Relaxed structures from a DFT study of interstitial H in amorphous In-Ga-Zn oxide (In:Ga:Zn = 3:2:1)

They can include metastable forms and reference structures, such as a clean host or a free molecule. Learned potentials proposed many of the starting structures, and made any amorphous part.

A periodic cell (Ga24HIn36O102Zn12, charge -1), relaxed in r2SCAN:
175
Lattice="13.0718 0 0 0 13.0718 0 0 0 13.0718" pbc="T T T"
O 3.541 2.789 0.202
O 8.972 1.546 0.293
O 9.428 6.664 0.34
O 2.208 10.666 0.342
In 2.309 12.781 0.266
In 12.568 2.631 0.403
O 10.959 3.896 0.448
O 4.469 0.092 0.455
Ga 11.033 5.729 0.521
Ga 5.892 8.932 0.453
Zn 9.676 8.548 0.673
O 7.761 9.219 0.705
Zn 9.138 3.419 0.825
O 6.517 6.103 0.814
O 11.689 0.878 1.236
Ga 4.872 1.898 1.207
Ga 2.266 3.748 1.161
O 2.924 5.564 1.205
Ga 1.047 9.479 1.159
Ga 5.432 11.876 1.38
O 12.584 10.504 1.56
O 7.23 12.277 1.575
O 0.973 7.715 1.696
O 1.885 0.301 2.224
O 0.479 3.277 2.161
O 11.481 6.065 2.259
O 5.597 8.811 2.27
O 8.512 3.9 2.596
O 9.758 9.123 2.612
In 7.139 5.452 2.697
O 4.326 11.245 2.652
O 2.871 3.507 2.949
O 2.009 9.814 2.981
Ga 11.428 0.67 3.055
In 7.585 9.088 3.079
Ga 3.949 9.291 3.119
O 10.304 12.275 3.145
In 11.351 10.414 3.232
Zn 8.365 12.596 3.196
H 6.349 0.782 3.355
In 3.282 5.595 3.441
O 8.246 7.007 3.447
In 12.509 4.659 3.452
In 1.514 11.785 3.465
O 10.983 2.412 3.579
O 3.265 7.628 3.592
In 1.407 1.992 3.692
O 5.407 4.873 3.65
In 10.444 7.243 3.712
In 1.114 7.939 3.827
In 4.561 2.609 3.941
Ga 9.217 2.854 3.938
O 12.957 0.571 4.105
O 5.726 0.675 4.09
O 8.221 1.319 4.097
O 1.134 5.83 4.096
O 12.119 8.587 4.118
O 7.262 11.162 4.077
O 12.863 11.17 4.595
In 4.981 11.799 4.559
O 11.257 5.59 4.838
O 4.525 9.781 4.844
O 3.032 1.489 4.879
O 0.25 3.339 5.075
O 7.367 8.856 5.195
O 2.723 11.657 5.206
O 3.401 4.835 5.436
Zn 8.006 7.095 5.623
O 9.667 3.292 5.683
In 7.01 1.352 5.837
In 11.568 2.42 5.818
Ga 7.873 10.607 5.767
In 5.447 5.149 5.865
O 9.851 7.548 5.865
Zn 12.624 9.584 5.884
Zn 2.823 9.786 5.929
Ga 12.705 12.601 5.893
O 5.433 2.902 5.976
In 1.429 4.896 6.048
O 7.499 5.329 6.012
O 1.31 8.625 6.029
O 11.059 0.403 6.117
Zn 5.637 8.957 6.179
O 9.644 10.469 6.202
O 5.127 7.157 6.3
Ga 11.308 6.422 6.483
O 7.829 12.516 6.53
O 5.112 12.775 6.461
In 2.928 0.165 6.555
O 0.855 0.64 6.746
O 12.364 11.172 7.116
O 12.967 5.731 7.183
O 11.909 8.194 7.185
In 8.724 4.25 7.264
In 9.891 12.241 7.303
O 6.695 10.295 7.366
O 7.841 2.323 7.531
O 3.918 9.222 7.498
In 9.965 8.874 7.631
Ga 6.289 12.062 7.663
O 2.082 3.951 7.82
O 11.978 2.666 7.919
In 4.147 3.276 7.894
O 10.323 5.545 7.87
Ga 4.177 7.235 7.858
O 4.846 5.278 8.091
In 0.666 7.824 8.107
O 3.148 1.487 8.161
In 0.981 2.181 8.219
O 8.126 8.065 8.31
O 2.472 6.809 8.37
O 2.957 11.959 8.446
Ga 3.701 10.358 8.92
O 10.338 10.604 8.93
Ga 12.187 11.055 8.944
O 9.419 0.24 9.023
In 11.961 4.757 8.988
O 6.635 0.003 9.104
Ga 7.005 1.81 9.073
O 5.678 3.037 9.35
O 8.066 4.869 9.271
O 5.213 7.618 9.446
In 6.759 9.163 9.425
In 10.922 1.54 9.503
Zn 8.97 6.71 9.504
O 12.241 12.841 9.476
Ga 3.001 0.29 9.719
In 6.125 5.633 9.74
O 0.069 6.512 9.745
O 0.037 9.61 9.652
In 1.943 5.286 9.761
O 10.444 7.896 9.826
O 5.33 10.729 9.766
O 10.473 3.54 9.996
O 0.403 3.683 10.004
O 1.345 1.17 10.069
O 2.798 9.326 10.11
Zn 8.214 12.247 10.068
O 2.984 3.539 10.458
O 4.489 0.901 10.647
O 8.029 2.118 10.618
Ga 8.81 3.809 10.643
Zn 9.78 9.583 10.607
O 8.028 10.374 10.743
Zn 3.761 7.916 10.876
O 7.527 6.936 10.956
Ga 13.063 0.262 11.127
In 12.175 7.953 11.067
Ga 1.517 2.81 11.311
In 4.757 2.88 11.335
In 1.522 10.341 11.347
O 2.831 12.113 11.257
In 5.078 12.132 11.396
O 5.422 4.873 11.503
O 2.719 6.353 11.52
O 11.489 1.282 11.614
O 7.19 12.753 11.746
O 0.004 11.704 11.922
Ga 7.515 1.405 12.288
O 8.401 4.371 12.307
O 0.717 8.653 12.326
O 10.771 9.231 12.274
O 12.285 6.326 12.429
O 1.003 1.338 12.516
O 4.784 7.945 12.535
Ga 7.848 6.122 12.568
O 1.071 4.024 12.759
O 9.962 11.864 12.783
O 6.113 2.324 12.909
Zn 11.669 10.838 12.95
In 7.977 11.174 12.938
Ga 10.446 0.525 13.001
In 4.518 5.925 12.978
In 1.214 6.57 13.037
O 5.663 10.725 12.952

A periodic cell (Ga24HIn36O102Zn12, charge -1), relaxed in HSE06:
175
Lattice="13.0718 0 0 0 13.0718 0 0 0 13.0718" pbc="T T T"
O 3.538 2.783 0.209
O 8.969 1.546 0.263
O 9.445 6.646 0.333
O 2.175 10.7 0.346
In 2.316 12.801 0.278
In 12.58 2.619 0.435
O 4.462 0.1 0.482
O 10.982 3.894 0.456
Ga 11.057 5.725 0.524
Ga 5.9 8.954 0.458
Zn 9.664 8.536 0.661
O 7.764 9.243 0.693
Zn 9.159 3.409 0.828
O 6.533 6.05 0.818
O 11.668 0.885 1.234
Ga 4.873 1.913 1.213
Ga 2.276 3.758 1.158
O 2.936 5.567 1.194
Ga 1.036 9.505 1.166
Ga 5.438 11.884 1.385
O 12.556 10.492 1.544
O 7.232 12.272 1.577
O 0.991 7.742 1.695
O 1.863 0.288 2.235
O 0.469 3.282 2.185
O 11.488 6.068 2.262
O 5.619 8.821 2.274
O 8.508 3.888 2.602
O 9.757 9.112 2.618
In 7.144 5.438 2.706
O 4.35 11.235 2.661
O 2.862 3.526 2.95
O 2.018 9.826 2.981
Ga 11.427 0.658 3.057
In 7.596 9.079 3.088
Ga 3.962 9.292 3.122
In 11.356 10.412 3.22
O 10.309 12.263 3.154
Zn 8.364 12.589 3.21
H 6.334 0.778 3.363
In 3.288 5.599 3.448
O 8.253 6.996 3.441
In 12.532 4.689 3.458
In 1.534 11.785 3.483
O 10.957 2.378 3.595
O 3.27 7.629 3.56
In 1.393 1.998 3.696
O 5.411 4.904 3.662
In 10.459 7.251 3.71
In 1.13 7.948 3.822
In 4.547 2.599 3.927
Ga 9.206 2.842 3.948
O 12.945 0.594 4.119
O 5.716 0.656 4.093
O 8.195 1.322 4.111
O 1.143 5.846 4.101
O 12.129 8.599 4.103
O 7.273 11.142 4.081
O 12.868 11.187 4.572
In 4.982 11.79 4.564
O 11.272 5.612 4.827
O 4.521 9.782 4.848
O 3.017 1.497 4.867
O 0.235 3.35 5.073
O 7.364 8.844 5.195
O 2.736 11.665 5.214
O 3.391 4.863 5.441
Zn 8.027 7.08 5.601
O 9.672 3.294 5.686
In 6.984 1.354 5.833
In 11.563 2.407 5.809
Ga 7.865 10.593 5.773
In 5.435 5.152 5.868
O 9.859 7.548 5.867
Zn 12.644 9.58 5.872
Zn 2.827 9.787 5.948
Ga 12.712 12.598 5.897
O 5.409 2.906 5.959
In 1.426 4.885 6.044
O 7.481 5.333 6.033
O 1.319 8.616 6.012
O 11.07 0.394 6.147
Zn 5.629 8.935 6.167
O 9.624 10.47 6.231
O 5.103 7.149 6.323
In 2.934 0.18 6.55
Ga 11.311 6.416 6.481
O 7.82 12.521 6.522
O 5.107 12.776 6.452
O 0.87 0.637 6.744
O 12.408 11.156 7.1
O 12.979 5.731 7.176
O 11.913 8.183 7.176
In 8.718 4.249 7.257
In 9.875 12.244 7.3
O 6.673 10.304 7.351
O 7.802 2.337 7.515
O 3.906 9.223 7.523
In 9.982 8.872 7.634
Ga 6.287 12.074 7.649
O 2.08 3.943 7.814
O 10.338 5.512 7.847
O 11.998 2.648 7.907
In 4.136 3.289 7.898
Ga 4.171 7.235 7.886
O 4.848 5.278 8.108
In 0.651 7.8 8.108
O 3.153 1.493 8.156
In 0.99 2.175 8.213
O 8.144 8.108 8.341
O 2.468 6.825 8.42
O 2.972 11.972 8.454
Ga 3.704 10.37 8.934
O 10.371 10.597 8.914
Ga 12.214 11.043 8.924
O 9.433 0.231 9.018
In 11.963 4.734 8.967
O 6.637 0.015 9.082
Ga 6.981 1.822 9.062
O 8.065 4.869 9.264
O 5.648 3.03 9.352
In 6.752 9.199 9.404
O 12.262 12.836 9.448
In 10.941 1.52 9.482
Zn 8.949 6.733 9.532
O 5.234 7.625 9.454
O 0.061 9.587 9.621
Ga 3.001 0.298 9.722
O 0.05 6.495 9.739
In 1.926 5.29 9.785
In 6.127 5.63 9.752
O 10.454 7.888 9.826
O 5.337 10.749 9.766
O 10.469 3.51 9.959
O 0.4 3.692 9.999
O 1.344 1.178 10.066
Zn 8.198 12.267 10.068
O 2.842 9.366 10.168
O 2.962 3.546 10.478
O 8.005 2.12 10.601
Ga 8.816 3.794 10.62
Zn 9.785 9.588 10.588
O 4.487 0.899 10.654
O 8.031 10.384 10.727
Zn 3.78 7.917 10.891
O 7.526 6.891 10.977
Ga 13.059 0.249 11.113
In 12.177 7.945 11.064
Ga 1.494 2.803 11.31
In 4.735 2.881 11.337
O 2.828 12.129 11.272
In 1.523 10.35 11.358
In 5.066 12.135 11.402
O 5.389 4.874 11.495
O 2.708 6.368 11.531
O 11.482 1.254 11.589
O 7.174 12.759 11.749
O 13.045 11.674 11.863
Ga 7.504 1.417 12.274
O 8.429 4.346 12.292
O 0.707 8.67 12.322
O 10.762 9.219 12.26
O 12.315 6.342 12.45
O 0.985 1.312 12.512
Ga 7.866 6.083 12.579
O 4.805 7.937 12.558
O 1.062 3.982 12.774
O 9.951 11.868 12.788
O 6.098 2.321 12.899
Zn 11.656 10.827 12.925
In 7.974 11.192 12.935
Ga 10.443 0.527 12.983
In 4.536 5.928 12.989
In 1.232 6.62 13.041
O 5.653 10.738 12.954

A periodic cell (Ga24HIn36O102Zn12, charge -1), relaxed in r2SCAN:
175
Lattice="13.0718 0 0 0 13.0718 0 0 0 13.0718" pbc="T T T"
In 1.33 6.596 0.023
In 4.734 5.823 0.191
O 9.671 6.693 0.209
O 9.003 1.546 0.318
O 3.556 2.559 0.33
O 2.19 10.652 0.323
In 2.313 12.735 0.259
In 12.635 2.601 0.418
O 11.014 3.856 0.423
O 4.5 12.937 0.384
Ga 11.184 5.679 0.525
Ga 6.045 8.681 0.487
Zn 9.779 8.56 0.647
Zn 9.159 3.45 0.744
O 7.889 9.213 0.684
O 6.797 6.658 0.789
O 11.725 0.885 1.242
Ga 4.861 1.541 1.186
Ga 2.34 3.685 1.207
Ga 1.071 9.47 1.187
O 2.849 5.52 1.254
Ga 5.54 11.655 1.332
H 5.443 4.622 1.409
O 7.263 12.277 1.402
O 0.956 7.72 1.739
O 12.66 10.608 1.656
O 0.584 3.237 2.191
O 2.008 0.227 2.266
O 11.568 5.981 2.285
O 5.667 8.872 2.304
O 8.523 4.02 2.484
In 7.047 5.515 2.594
O 9.85 9 2.581
O 4.322 11.239 2.569
O 5.133 1.187 2.953
O 3.028 3.426 2.983
O 2.008 9.819 2.991
Ga 11.414 0.672 3.056
In 7.675 9.062 3.051
O 10.294 12.302 3.075
Zn 8.307 12.665 3.051
Ga 4.022 9.361 3.187
In 11.252 10.39 3.241
In 1.196 11.715 3.342
In 12.617 4.629 3.492
In 3.362 5.591 3.482
O 8.273 6.955 3.464
O 10.994 2.436 3.588
O 3.33 7.648 3.607
In 1.49 1.918 3.69
Ga 9.197 2.897 3.749
In 10.481 7.155 3.704
O 5.467 4.991 3.837
O 8.154 1.378 3.882
In 1.169 7.948 3.859
O 7.65 11.045 3.885
O 12.993 0.52 4.04
O 12.147 8.528 4.116
O 1.24 5.81 4.168
In 4.289 12.498 4.186
In 4.569 2.777 4.303
O 12.668 11.158 4.614
O 4.441 10.067 4.849
O 3.129 1.302 4.87
O 11.248 5.435 4.872
O 0.296 3.271 5.092
O 7.287 8.836 5.177
O 2.397 11.757 5.16
O 3.479 4.554 5.467
O 9.402 3.144 5.624
Zn 8.017 7.13 5.602
Ga 7.87 10.589 5.653
In 11.478 2.504 5.801
O 9.895 7.518 5.826
In 7.588 1.653 5.873
O 5.859 2.89 5.921
Zn 12.599 9.578 5.87
Zn 2.792 9.904 5.889
Ga 12.692 12.634 5.88
In 5.481 5.163 6.048
O 1.315 8.686 6.036
Zn 5.517 9.028 6.036
O 11.047 0.457 6.076
In 1.483 4.846 6.094
O 7.501 5.456 6.237
O 9.619 10.444 6.204
O 4.999 12.846 6.154
O 5.029 7.189 6.326
O 7.904 12.66 6.355
Ga 11.352 6.41 6.463
In 2.871 0.1 6.673
O 0.831 0.679 6.755
O 12.342 11.221 7.112
O 12.989 5.713 7.16
O 11.923 8.188 7.176
O 6.679 10.444 7.247
In 8.757 4.329 7.348
Ga 6.285 12.249 7.296
In 9.935 12.206 7.264
O 3.876 9.269 7.502
In 9.986 8.866 7.611
O 8.067 2.402 7.785
O 11.904 2.698 7.905
O 1.999 3.955 7.917
O 10.363 5.556 7.861
Ga 4.135 7.341 7.906
In 0.683 7.874 8.11
O 3.152 1.494 8.203
In 0.895 2.165 8.241
O 4.84 5.269 8.181
O 2.446 6.784 8.342
O 8.141 8.114 8.283
In 3.996 3.357 8.383
O 2.975 11.96 8.484
O 6.562 0.03 8.887
O 10.396 10.583 8.909
Ga 12.22 11.074 8.943
O 9.404 0.172 8.985
In 11.948 4.749 9.002
Ga 3.717 10.348 8.964
Ga 6.993 1.801 9.135
In 6.758 9.242 9.317
O 8.063 4.954 9.35
O 12.243 12.883 9.442
In 10.83 1.533 9.518
O 5.729 3.055 9.507
Zn 8.944 6.785 9.54
O 5.214 7.659 9.467
O 0.098 9.617 9.604
O 0.017 6.521 9.713
Ga 3.033 0.298 9.768
In 1.857 5.34 9.833
In 6.117 5.704 9.842
O 5.326 10.696 9.82
O 10.465 7.89 9.853
Zn 8.084 12.222 9.925
O 10.433 3.542 10.011
O 0.382 3.669 10.048
O 1.353 1.17 10.075
O 2.842 9.276 10.151
O 3.041 3.51 10.468
Zn 9.844 9.617 10.585
O 4.516 0.897 10.719
O 8.021 2.095 10.702
Ga 8.764 3.811 10.666
O 8.071 10.375 10.656
O 7.525 7.047 10.969
Zn 3.802 7.885 11.002
Ga 13.042 0.245 11.117
In 12.187 7.906 11.115
O 2.828 12.084 11.237
Ga 1.533 2.756 11.292
In 1.521 10.303 11.33
In 5.062 12.051 11.436
In 4.804 2.863 11.501
O 2.666 6.343 11.49
O 11.481 1.266 11.605
O 5.396 4.878 11.577
O 7.174 12.714 11.651
O 13.056 11.662 11.857
O 8.363 4.451 12.317
O 10.851 9.27 12.253
Ga 7.533 1.297 12.353
O 12.442 6.25 12.434
O 0.711 8.655 12.36
O 1.006 1.242 12.516
Ga 8.037 6.269 12.537
O 4.667 7.835 12.718
O 1.167 3.892 12.766
In 8.007 11.105 12.82
O 9.994 11.855 12.796
O 5.746 10.535 12.898
Ga 10.468 0.515 13.016
Zn 11.715 10.864 13.001
O 6.145 2.195 13.069

A periodic cell (Ga24HIn36O102Zn12, charge -1), relaxed in HSE06:
175
Lattice="13.0718 0 0 0 13.0718 0 0 0 13.0718" pbc="T T T"
In 1.333 6.646 0.034
In 4.765 5.804 0.227
O 9.683 6.668 0.206
O 8.997 1.543 0.285
O 3.542 2.557 0.327
O 2.166 10.677 0.321
In 2.311 12.746 0.264
In 12.64 2.584 0.441
O 11.035 3.851 0.431
O 4.492 12.939 0.4
Ga 11.205 5.671 0.523
Ga 6.036 8.711 0.492
Zn 9.765 8.539 0.634
Zn 9.177 3.438 0.744
O 7.877 9.207 0.661
O 6.825 6.578 0.839
O 11.701 0.888 1.237
Ga 4.852 1.553 1.178
Ga 2.334 3.697 1.198
O 2.822 5.527 1.236
Ga 1.059 9.5 1.195
Ga 5.541 11.664 1.341
H 5.347 4.58 1.43
O 7.27 12.245 1.416
O 12.64 10.608 1.634
O 0.96 7.753 1.741
O 0.579 3.241 2.201
O 2.004 0.22 2.274
O 11.582 5.984 2.281
O 5.683 8.892 2.306
O 8.526 3.994 2.495
In 7.087 5.504 2.643
O 9.857 8.998 2.572
O 4.36 11.255 2.612
O 5.114 1.216 2.947
O 3.018 3.443 2.976
O 2.014 9.839 2.988
Ga 11.427 0.653 3.054
In 7.688 9.052 3.058
O 10.314 12.285 3.08
Zn 8.323 12.64 3.068
Ga 4.032 9.368 3.198
In 11.269 10.385 3.22
In 1.218 11.723 3.373
In 12.639 4.658 3.492
In 3.366 5.601 3.465
O 8.307 6.959 3.471
O 10.986 2.396 3.605
O 3.33 7.649 3.564
In 1.48 1.927 3.687
In 10.508 7.171 3.699
Ga 9.202 2.872 3.759
O 5.471 5.021 3.828
O 8.154 1.364 3.892
In 1.188 7.958 3.853
O 7.694 11.009 3.901
O 13.001 0.527 4.044
O 12.16 8.543 4.1
O 1.252 5.821 4.166
In 4.268 12.562 4.171
In 4.551 2.801 4.291
O 12.674 11.168 4.598
O 11.271 5.473 4.85
O 3.118 1.324 4.864
O 4.429 10.029 4.865
O 0.282 3.28 5.083
O 7.28 8.813 5.18
O 2.422 11.773 5.167
O 3.478 4.569 5.447
O 9.418 3.14 5.628
Zn 8.049 7.116 5.593
Ga 7.867 10.551 5.665
In 11.482 2.476 5.796
O 9.91 7.527 5.835
In 7.574 1.665 5.862
O 5.868 2.906 5.862
Zn 12.621 9.572 5.86
Zn 2.799 9.902 5.909
Ga 12.706 12.619 5.895
O 1.327 8.67 6.016
Zn 5.509 8.992 6.029
O 11.067 0.435 6.109
In 1.484 4.834 6.078
In 5.471 5.164 6.051
O 4.993 12.859 6.134
O 7.488 5.456 6.238
O 4.997 7.171 6.35
O 9.601 10.446 6.252
O 7.899 12.685 6.351
Ga 11.361 6.408 6.456
In 2.884 0.113 6.679
O 0.849 0.678 6.75
O 13.009 5.722 7.143
O 12.417 11.193 7.103
O 11.929 8.181 7.17
O 6.667 10.459 7.234
In 8.746 4.334 7.339
In 9.905 12.216 7.266
Ga 6.284 12.265 7.27
O 3.87 9.267 7.536
In 10.007 8.863 7.63
O 8.02 2.428 7.764
O 10.384 5.508 7.821
O 11.926 2.677 7.892
O 1.988 3.949 7.9
Ga 4.13 7.342 7.937
In 0.671 7.847 8.101
O 3.154 1.506 8.207
In 0.906 2.159 8.23
O 4.846 5.262 8.195
O 8.152 8.155 8.316
In 3.96 3.382 8.431
O 2.442 6.801 8.397
O 2.994 11.975 8.488
O 6.556 0.046 8.861
O 10.43 10.589 8.899
Ga 12.252 11.064 8.925
O 9.407 0.175 8.983
In 11.947 4.725 8.974
Ga 3.72 10.361 8.983
Ga 6.966 1.817 9.12
O 8.065 4.962 9.347
In 6.749 9.281 9.298
O 12.262 12.88 9.416
In 10.851 1.513 9.501
O 5.698 3.052 9.519
O 5.236 7.661 9.476
Zn 8.912 6.82 9.585
O 0.125 9.599 9.582
O 13.053 6.507 9.7
Ga 3.031 0.306 9.772
O 10.468 7.894 9.845
O 5.335 10.723 9.824
In 1.82 5.356 9.861
In 6.117 5.698 9.858
Zn 8.058 12.249 9.929
O 10.43 3.513 9.977
O 0.38 3.684 10.037
O 1.347 1.181 10.073
O 2.892 9.316 10.215
O 3.018 3.523 10.48
Ga 8.77 3.8 10.642
Zn 9.849 9.635 10.569
O 8.071 10.391 10.646
O 4.504 0.902 10.733
O 7.997 2.099 10.68
O 7.518 7.002 11.011
Zn 3.819 7.872 11.017
Ga 13.038 0.231 11.105
In 12.184 7.9 11.11
O 2.822 12.098 11.245
Ga 1.51 2.749 11.285
In 1.518 10.305 11.336
In 5.045 12.06 11.447
In 4.783 2.87 11.506
O 2.624 6.375 11.488
O 11.47 1.236 11.583
O 5.356 4.885 11.575
O 7.155 12.719 11.663
O 13.027 11.633 11.799
O 10.837 9.255 12.239
Ga 7.521 1.313 12.331
O 8.386 4.42 12.301
O 12.46 6.266 12.445
O 0.689 8.674 12.359
O 0.987 1.211 12.512
Ga 8.043 6.223 12.568
O 4.709 7.8 12.731
O 1.147 3.847 12.768
In 7.998 11.109 12.817
O 9.979 11.851 12.8
O 5.728 10.547 12.905
Ga 10.459 0.509 13
Zn 11.703 10.848 12.972
O 6.13 2.193 13.055

A periodic cell (Ga24HIn36O102Zn12, charge -1), relaxed in r2SCAN:
175
Lattice="13.0718 0 0 0 13.0718 0 0 0 13.0718" pbc="T T T"
O 3.502 2.636 0.235
In 2.193 12.835 0.215
O 8.965 1.576 0.328
O 9.445 6.689 0.34
In 12.551 2.682 0.407
O 10.948 3.926 0.405
Ga 11.05 5.756 0.511
O 2.228 10.627 0.46
O 4.38 12.988 0.527
Zn 9.646 8.595 0.595
Ga 5.763 9.047 0.659
Zn 9.109 3.469 0.794
O 6.535 5.908 0.78
O 7.741 9.267 0.783
H 3.103 10.376 0.889
Ga 4.847 1.683 1.111
O 11.689 0.926 1.234
Ga 2.308 3.704 1.179
O 3.003 5.501 1.224
Ga 0.917 9.374 1.228
O 7.179 12.318 1.486
O 12.531 10.524 1.57
Ga 5.381 11.805 1.638
O 0.958 7.579 1.7
O 4.433 10.083 1.729
O 1.87 0.206 2.215
O 0.533 3.23 2.161
O 11.552 5.991 2.254
O 5.919 8.145 2.435
O 8.535 4.027 2.549
O 9.869 9.014 2.543
In 7.114 5.588 2.72
O 5.417 1.699 2.785
Ga 11.413 0.675 3.047
O 2.939 3.429 2.952
O 1.735 9.77 2.974
In 7.754 9.029 3.065
O 10.271 12.319 3.08
Zn 8.266 12.684 3.075
Ga 4.348 8.895 3.176
In 11.247 10.413 3.239
In 3.321 5.521 3.433
In 1.239 11.711 3.417
In 12.561 4.6 3.461
O 8.395 6.954 3.531
O 10.993 2.435 3.599
In 1.455 1.903 3.666
O 5.441 4.952 3.739
In 10.524 7.173 3.692
O 3.251 7.547 3.655
Ga 9.201 2.897 3.8
In 1.108 7.9 3.838
O 7.645 11.023 3.898
O 8.161 1.377 3.974
O 12.963 0.518 4.073
O 1.202 5.764 4.133
O 12.125 8.538 4.136
In 4.61 12.097 4.178
In 4.527 2.756 4.273
O 12.652 11.164 4.646
O 4.53 9.916 4.697
O 3.055 1.399 4.898
O 11.269 5.48 4.863
O 0.262 3.262 5.077
O 2.538 11.66 5.124
O 7.342 8.835 5.209
O 3.497 4.566 5.441
Zn 8.066 7.134 5.64
O 9.456 3.159 5.654
Ga 7.914 10.589 5.661
In 11.494 2.463 5.823
Zn 2.832 9.808 5.795
In 7.49 1.656 5.898
In 5.497 5.235 5.93
O 9.921 7.546 5.885
Zn 12.624 9.579 5.887
Ga 12.675 12.611 5.931
In 1.478 4.779 6.033
O 1.336 8.615 6.004
O 5.664 2.882 6.09
O 7.531 5.4 6.102
Zn 5.597 9.081 6.103
O 11.044 0.433 6.151
O 5.057 7.238 6.246
O 9.655 10.462 6.22
O 5.006 12.754 6.184
O 7.876 12.657 6.372
Ga 11.367 6.426 6.459
In 2.893 0.089 6.581
O 0.844 0.647 6.758
O 13.048 5.742 7.13
O 11.955 8.208 7.215
O 12.452 11.178 7.161
In 8.789 4.352 7.318
O 6.707 10.431 7.27
In 9.855 12.235 7.292
O 3.909 9.288 7.443
Ga 6.283 12.227 7.358
In 9.986 8.863 7.647
O 8.048 2.427 7.744
O 2.106 3.943 7.849
O 10.426 5.533 7.837
O 11.979 2.69 7.912
In 4.178 3.278 7.931
Ga 4.205 7.332 7.856
In 0.737 7.697 7.963
O 4.899 5.295 8.076
O 3.169 1.479 8.156
In 0.984 2.174 8.223
O 2.54 6.777 8.344
O 8.112 8.119 8.322
O 2.913 11.965 8.468
O 6.584 0.035 8.915
Ga 3.688 10.369 8.912
O 10.34 10.627 8.895
O 9.4 0.231 9.005
In 11.991 4.775 9.012
Ga 12.166 11.099 8.96
Ga 7.01 1.81 9.111
O 8.095 4.978 9.301
In 6.742 9.293 9.346
O 5.684 3.03 9.378
O 5.222 7.68 9.438
In 10.872 1.554 9.504
O 12.213 12.862 9.543
Zn 8.905 6.837 9.632
Ga 3.001 0.295 9.733
O 0.108 6.552 9.716
In 1.989 5.322 9.787
In 6.13 5.7 9.759
O 10.448 7.933 9.812
O 13.027 9.747 9.846
O 5.273 10.73 9.801
O 10.479 3.562 9.979
O 0.423 3.724 10.019
Zn 8.118 12.261 9.984
O 1.347 1.184 10.081
O 2.767 9.31 10.088
O 2.996 3.551 10.48
O 8.041 2.14 10.642
Ga 8.812 3.835 10.616
Zn 9.801 9.66 10.589
O 4.467 0.877 10.7
O 8.04 10.408 10.671
O 7.482 6.971 11.02
Zn 3.824 8.009 10.951
In 12.193 8.001 11.052
Ga 13.039 0.31 11.154
Ga 1.515 2.855 11.318
In 4.766 2.877 11.345
In 1.472 10.349 11.308
O 2.785 12.089 11.29
O 5.368 4.884 11.469
O 2.732 6.405 11.525
In 5.059 12.109 11.47
O 11.462 1.317 11.62
O 7.19 12.799 11.652
O 0.152 11.849 12.147
O 10.791 9.287 12.242
Ga 7.531 1.395 12.302
O 8.415 4.389 12.275
O 12.281 6.359 12.392
O 0.716 8.716 12.402
O 0.971 1.437 12.513
Ga 7.863 6.123 12.591
O 4.788 7.976 12.627
O 1.111 4.094 12.787
O 5.801 10.745 12.84
O 9.948 11.895 12.75
O 6.081 2.259 12.903
In 7.92 11.191 12.9
Ga 10.429 0.549 13.016
In 4.567 5.957 12.994
In 1.223 6.5 13.024
Zn 11.658 10.905 12.951
